Relaxed crystal structures

CrNb2O6 (P42/mnm), relaxed in PBE:
{"group": "P4_2/mnm", "cell": {"a": 4.752, "c": 9.028}, "sites": [["Cr", "2a", 0, 0, 0], ["Nb", "4e", 0, 0, 0.3375], ["O", "4f", 0.2945, 0.2945, 0], ["O", "8j", 0.3007, 0.3007, 0.3349]]}

CrTa3O6 (P63/mcm), relaxed in PBE:
{"group": "P6_3/mcm", "cell": {"a": 5.057, "c": 10.446}, "sites": [["Cr", "2b", 0, 0, 0], ["Ta", "6g", 0.6609, 0, 0.25], ["O", "12k", 0.3146, 0, 0.1241]]}

Cr2Ta4O13 (C2/m), relaxed in PBE:
{"group": "C2/m", "cell": {"a": 12.673, "b": 3.894, "c": 10.424, "beta": 101.51}, "sites": [["Ta", "4i", 0.3485, 0, -0.0237], ["Ta", "4i", 0.4088, 0, 0.3627], ["Cr", "4i", 0.7149, 0, 0.3884], ["O", "4i", 0.1844, 0, 0.0048], ["O", "4i", 0.8755, 0, 0.3815], ["O", "4i", 0.2502, 0, 0.4108], ["O", "2b", 0.5, 0, 0], ["O", "4i", 0.3837, 0, 0.1852], ["O", "4i", 0.6785, 0, 0.2026], ["O", "4i", 0.5623, 0, 0.413]]}

Cr2Ta4O13 (C2/m), relaxed in PBE:
{"group": "C2/m", "cell": {"a": 12.527, "b": 3.896, "c": 10.525, "beta": 100.14}, "sites": [["Ta", "4i", 0.356, 0, 0.0283], ["Cr", "4i", 0.411, 0, 0.3896], ["Ta", "4i", 0.711, 0, 0.3559], ["O", "4i", 0.1823, 0, -0.0048], ["O", "4i", 0.8738, 0, 0.3848], ["O", "4i", 0.2443, 0, 0.4002], ["O", "2b", 0.5, 0, 0], ["O", "4i", 0.3857, 0, 0.2027], ["O", "4i", 0.6732, 0, 0.1835], ["O", "4i", 0.5716, 0, 0.4162]]}

Cr2Ta4O13 (C2/m), relaxed in PBE:
{"group": "C2/m", "cell": {"a": 16.464, "b": 3.867, "c": 9.336, "beta": 98.36}, "sites": [["Ta", "4i", 0.1081, 0, 0.1062], ["Cr", "4i", 0.1826, 0, 0.4394], ["Ta", "4i", 0.2241, 0, 0.7674], ["O", "2a", 0, 0, 0], ["O", "4i", 0.2391, 0, 0.2368], ["O", "4i", 0.087, 0, 0.293], ["O", "4i", 0.2909, 0, 0.575], ["O", "4i", 0.1384, 0, 0.6191], ["O", "4i", 0.3573, 0, 0.885], ["O", "4i", 0.172, 0, 0.9284]]}
